Relaxed surfaces of Y4C3 (I-43d)

Miller indices refer to the conventional cell with roughly a = 7.9 Å. A slab's termination, or an adsorbate's site, needn't be the most stable one. Unless it was free, the lattice is the bulk crystal's, which may come from another functional.

A (100) slab (18 C and 24 Y atoms), relaxed in r2SCAN with the first 16 atoms held:
42
Lattice="7.8764 0 0 0 7.8764 0 0 0 27.1146" pbc="T T F"
C 2.954 0 11.588
C 4.923 3.938 11.588
Y 5.553 1.615 11.942
Y 2.323 2.323 11.942
C 0 1.969 12.573
Y 7.523 4.292 13.203
Y 0.354 7.523 13.203
C 1.969 4.923 13.557
C 5.907 6.892 13.557
Y 4.292 4.292 13.911
Y 3.584 7.523 13.911
C 3.938 1.969 14.542
Y 6.261 1.615 15.173
Y 1.615 2.323 15.173
C 0.985 0 15.526
C 6.892 3.938 15.526
Y 2.065 5.081 7.897
Y 6.213 6.446 8.199
C 4.057 5.854 8.925
Y 3.511 0.307 9.284
Y 4.479 3.502 9.334
C 0.65 6.097 9.309
C 5.818 0.855 9.644
C 2.06 3.004 9.569
Y 7.668 3.814 9.859
Y 0.27 0.601 9.962
C 7.699 6.133 10.515
Y 2.32 5.597 11.118
Y 5.458 6.295 11.262
Y 6.356 6.295 15.852
Y 1.618 5.597 15.997
C 4.116 6.133 16.599
Y 3.668 0.601 17.153
Y 4.146 3.814 17.256
C 5.996 0.855 17.471
C 1.878 3.004 17.546
Y 0.427 0.307 17.831
Y 7.336 3.502 17.781
C 3.288 6.097 17.805
C 7.758 5.854 18.189
Y 5.602 6.446 18.916
Y 1.873 5.081 19.218

A (100) slab (18 C and 24 Y atoms), relaxed in r2SCAN with the first 17 atoms held:
42
Lattice="7.8764 0 0 0 7.8764 0 0 0 26.4839" pbc="T T F"
Y 0.354 0.354 10.958
Y 7.523 3.584 10.958
C 0 5.907 11.588
Y 2.323 5.553 12.219
Y 5.553 6.261 12.219
C 2.954 0 12.573
C 4.923 3.938 12.573
Y 5.553 1.615 12.927
Y 2.323 2.323 12.927
C 0 1.969 13.557
Y 7.523 4.292 14.188
Y 0.354 7.523 14.188
C 1.969 4.923 14.542
C 5.907 6.892 14.542
Y 4.292 4.292 14.896
Y 3.584 7.523 14.896
C 3.938 1.969 15.526
Y 6.28 1.826 8.287
C 3.938 1.969 8.33
Y 1.596 2.112 8.287
C 7.458 3.99 8.637
C 0.418 7.825 8.637
Y 1.602 5.739 8.851
Y 6.274 6.075 8.851
C 3.938 5.907 9.857
Y 3.723 0.401 10.182
Y 4.153 3.537 10.182
C 5.953 1.232 10.651
C 1.923 2.706 10.651
Y 6.281 1.699 16.151
Y 1.596 2.239 16.151
C 7.194 3.992 16.578
C 0.682 7.823 16.578
Y 1.6 5.609 16.827
Y 6.277 6.206 16.827
C 3.938 5.907 17.371
Y 3.844 0.352 18.255
Y 4.032 3.587 18.255
C 5.985 1.54 18.501
C 1.892 2.398 18.501
Y 0.267 0.452 18.813
Y 7.61 3.486 18.813

A (211) slab (24 C and 32 Y atoms), relaxed in r2SCAN with the first 22 atoms held:
56
Lattice="6.8212 0 0 0 11.1389 0 0 0 27.4212" pbc="T T F"
C 0.568 0.696 11.556
C 3.979 4.873 11.556
C 6.253 7.658 12.36
C 2.842 9.05 12.36
Y 2.069 6.07 12.473
Y 5.48 10.638 12.473
C 3.979 1.392 12.762
C 0.568 4.177 12.762
Y 2.069 0 13.34
Y 5.48 5.569 13.34
Y 6.617 2.284 14.081
Y 3.206 3.285 14.081
Y 0.613 8.354 14.37
Y 4.024 8.354 14.37
C 2.842 6.266 14.772
C 6.253 10.443 14.772
C 1.705 2.089 15.576
C 5.116 3.481 15.576
Y 4.343 0.5 15.689
Y 0.933 5.069 15.689
C 6.253 6.962 15.978
C 2.842 9.747 15.978
Y 2.433 1.873 7.756
Y 5.844 3.696 7.756
Y 6.446 7.867 8.04
Y 3.035 8.841 8.04
C 5.273 5.92 8.474
C 1.862 10.789 8.474
C 4.357 2.192 9.028
C 0.947 3.377 9.028
Y 6.548 0.434 9.18
Y 3.138 5.135 9.18
C 1.671 7.209 9.367
C 5.082 9.499 9.367
Y 3.337 0.026 10.244
Y 6.748 5.544 10.244
Y 4.344 7.776 10.91
Y 0.933 8.932 10.91
Y 1.812 2.75 11.205
Y 5.223 2.82 11.205
Y 0.917 0.037 16.577
Y 4.327 5.532 16.577
Y 2.111 7.782 17.31
Y 5.522 8.927 17.31
Y 6.27 2.727 17.78
Y 2.86 2.842 17.78
C 5.142 0.453 17.947
C 1.731 5.117 17.947
C 4.172 7.442 18.537
C 0.762 9.266 18.537
C 1.514 1.178 18.756
C 4.924 4.391 18.756
Y 6.448 6.151 18.815
Y 3.038 10.557 18.815
Y 3.274 5.643 19.69
Y 6.684 11.065 19.69
